Relaxed structures from a DFT study of pyridine adsorbed on bare Pt(111)

They can include metastable forms and reference structures, such as a clean host or a free molecule. Learned potentials proposed many of the starting structures, and made any amorphous part.

A slab (C5H5NPt64), relaxed in r2SCAN+rVV10 with the first 32 atoms held:
75
Lattice="11.1024 0 0 -5.5512 9.615 0 0 0 28" pbc="T T F"
Pt 0 1.603 5
Pt 2.776 1.603 5
Pt 5.551 1.603 5
Pt 8.327 1.603 5
Pt -1.388 4.006 5
Pt 1.388 4.006 5
Pt 4.163 4.006 5
Pt 6.939 4.006 5
Pt -2.776 6.41 5
Pt 0 6.41 5
Pt 2.776 6.41 5
Pt 5.551 6.41 5
Pt -4.163 8.814 5
Pt -1.388 8.814 5
Pt 1.388 8.814 5
Pt 4.163 8.814 5
Pt 1.388 0.801 7.266
Pt 4.163 0.801 7.266
Pt 6.939 0.801 7.266
Pt 9.715 0.801 7.266
Pt 0 3.205 7.266
Pt 2.776 3.205 7.266
Pt 5.551 3.205 7.266
Pt 8.327 3.205 7.266
Pt -1.388 5.609 7.266
Pt 1.388 5.609 7.266
Pt 4.163 5.609 7.266
Pt 6.939 5.609 7.266
Pt -2.776 8.012 7.266
Pt 0 8.012 7.266
Pt 2.776 8.012 7.266
Pt 5.551 8.012 7.266
Pt 5.547 0.002 9.5
Pt 8.332 0.003 9.494
Pt -1.383 2.435 9.546
Pt 1.388 2.424 9.527
Pt 4.163 2.4 9.5
Pt 6.944 2.406 9.506
Pt -2.746 4.796 9.546
Pt 5.556 4.81 9.494
Pt -1.371 7.201 9.527
Pt 6.917 7.204 9.486
Pt -2.795 9.604 9.484
Pt 5.534 9.599 9.486
Pt 0.014 4.816 9.566
Pt 2.76 4.804 9.552
Pt 1.377 7.199 9.552
Pt 4.107 7.179 9.558
Pt -0.012 1.524 11.754
Pt 2.803 1.544 11.782
Pt 5.564 1.61 11.798
Pt 8.325 1.598 11.796
Pt 4.234 3.986 11.773
Pt 6.934 4.008 11.796
Pt -2.85 6.439 11.753
Pt 5.531 6.407 11.802
Pt -4.186 8.801 11.795
Pt 4.15 8.798 11.802
Pt -1.425 8.867 11.782
Pt 1.405 8.886 11.772
Pt 1.482 3.898 11.873
Pt -1.391 4.005 11.921
Pt -0.046 6.547 11.872
Pt 2.76 6.402 11.973
C 0.612 3.809 13.899
N -0.619 4.45 13.862
C 1.873 4.48 13.942
C -0.561 5.836 13.9
C 1.964 5.945 13.915
C 0.649 6.596 13.942
H 0.559 2.76 14.172
H -1.497 6.314 14.17
H 2.731 3.923 14.304
H 0.593 7.617 14.304
H 2.727 6.387 14.553

A slab (C5H5NPt64), relaxed in rev-vdW-DF2 with the first 32 atoms held:
75
Lattice="11.1835 0 0 -5.5917 9.6852 0 0 0 28.2044" pbc="T T F"
Pt 0 1.615 5.037
Pt 2.796 1.615 5.037
Pt 5.591 1.615 5.037
Pt 8.388 1.615 5.037
Pt -1.398 4.035 5.037
Pt 1.398 4.035 5.037
Pt 4.193 4.035 5.037
Pt 6.99 4.035 5.037
Pt -2.796 6.457 5.037
Pt 0 6.457 5.037
Pt 2.796 6.457 5.037
Pt 5.592 6.457 5.037
Pt -4.193 8.878 5.037
Pt -1.398 8.878 5.037
Pt 1.398 8.878 5.037
Pt 4.193 8.878 5.037
Pt 1.398 0.807 7.319
Pt 4.193 0.807 7.319
Pt 6.99 0.807 7.319
Pt 9.786 0.807 7.319
Pt 0 3.228 7.319
Pt 2.796 3.228 7.319
Pt 5.592 3.228 7.319
Pt 8.388 3.228 7.319
Pt -1.398 5.65 7.319
Pt 1.398 5.65 7.319
Pt 4.193 5.65 7.319
Pt 6.99 5.65 7.319
Pt -2.796 8.07 7.319
Pt 0 8.07 7.319
Pt 2.796 8.07 7.319
Pt 5.592 8.07 7.319
Pt 8.397 -0.001 9.556
Pt -1.393 2.413 9.556
Pt 1.383 2.434 9.563
Pt 4.19 2.43 9.566
Pt 7 2.415 9.555
Pt 5.582 4.841 9.565
Pt -2.804 4.863 9.592
Pt -0.018 4.877 9.61
Pt 2.777 4.853 9.575
Pt -4.181 7.26 9.623
Pt -1.416 7.274 9.626
Pt 1.359 7.262 9.61
Pt 4.175 7.271 9.564
Pt -5.537 9.653 9.645
Pt -2.787 9.676 9.623
Pt -0.022 9.682 9.592
Pt 2.763 1.699 11.837
Pt 5.502 6.442 11.837
Pt -0.019 1.637 11.883
Pt 8.384 1.616 11.88
Pt 5.605 1.679 11.862
Pt -1.403 3.973 11.851
Pt 6.94 3.991 11.862
Pt 1.369 4.065 11.886
Pt 4.154 4.058 11.877
Pt 2.755 6.467 11.886
Pt 1.45 8.913 11.852
Pt 4.164 8.883 11.883
Pt -2.873 6.336 11.951
Pt -0.053 6.487 12.028
Pt -4.251 8.911 12.029
Pt -1.332 9.004 11.951
C -2.15 6.28 14.029
C -0.835 6.937 13.998
C -3.366 7.042 13.99
N -3.422 8.432 13.951
C -0.922 8.405 14.03
C -2.189 9.078 13.99
H 3.348 0.449 14.27
H 6.875 6.563 14.27
H -2.202 5.253 14.397
H -0.057 8.962 14.397
H -0.057 6.488 14.628

A slab (C5H5NPt64), relaxed in vdW-DF2 with the first 32 atoms held:
75
Lattice="11.6431 0 0 -5.8215 10.0832 0 0 0 29.3636" pbc="T T F"
Pt 0 1.681 5.243
Pt 2.911 1.681 5.243
Pt 5.821 1.681 5.243
Pt 8.732 1.681 5.243
Pt -1.456 4.201 5.243
Pt 1.456 4.201 5.243
Pt 4.366 4.201 5.243
Pt 7.277 4.201 5.243
Pt -2.911 6.722 5.243
Pt 0 6.722 5.243
Pt 2.911 6.722 5.243
Pt 5.821 6.722 5.243
Pt -4.366 9.243 5.243
Pt -1.456 9.243 5.243
Pt 1.456 9.243 5.243
Pt 4.366 9.243 5.243
Pt 1.456 0.84 7.62
Pt 4.366 0.84 7.62
Pt 7.277 0.84 7.62
Pt 10.188 0.84 7.62
Pt 0 3.361 7.62
Pt 2.911 3.361 7.62
Pt 5.821 3.361 7.62
Pt 8.732 3.361 7.62
Pt -1.456 5.882 7.62
Pt 1.456 5.882 7.62
Pt 4.366 5.882 7.62
Pt 7.277 5.882 7.62
Pt -2.911 8.402 7.62
Pt 0 8.402 7.62
Pt 2.911 8.402 7.62
Pt 5.821 8.402 7.62
Pt 5.812 0.006 9.961
Pt 8.734 0.007 9.959
Pt 1.447 2.524 9.964
Pt 4.369 2.518 9.952
Pt 7.277 2.52 9.974
Pt 10.182 2.515 9.96
Pt -0.009 5.043 9.969
Pt 2.908 5.042 9.969
Pt 5.825 5.039 9.952
Pt 8.722 5.046 9.961
Pt -4.369 7.59 10.026
Pt -1.46 7.564 9.967
Pt 1.45 7.568 9.969
Pt 4.359 7.567 9.965
Pt -5.798 10.069 10.037
Pt -2.937 10.071 10.026
Pt 2.927 1.737 12.333
Pt 5.78 6.677 12.333
Pt -0.035 1.727 12.362
Pt 5.817 1.687 12.378
Pt 8.715 1.689 12.381
Pt -1.469 4.204 12.375
Pt 1.442 4.218 12.376
Pt 4.359 4.204 12.374
Pt 7.268 4.199 12.378
Pt -2.895 6.689 12.358
Pt -0.003 6.722 12.376
Pt 2.888 6.723 12.376
Pt -1.42 9.244 12.357
Pt 4.306 9.249 12.361
Pt 1.445 9.252 12.375
Pt -4.385 9.251 12.553
N -4.372 9.242 14.723
H 2.53 0.931 14.832
H 6.194 7.468 14.83
C 2.059 0.154 15.418
C 6.667 8.243 15.417
C 2.081 0.178 16.81
C 6.655 8.212 16.809
H 2.581 0.995 17.311
H 6.159 7.391 17.309
C -4.362 9.235 17.524
H -4.359 9.232 18.605
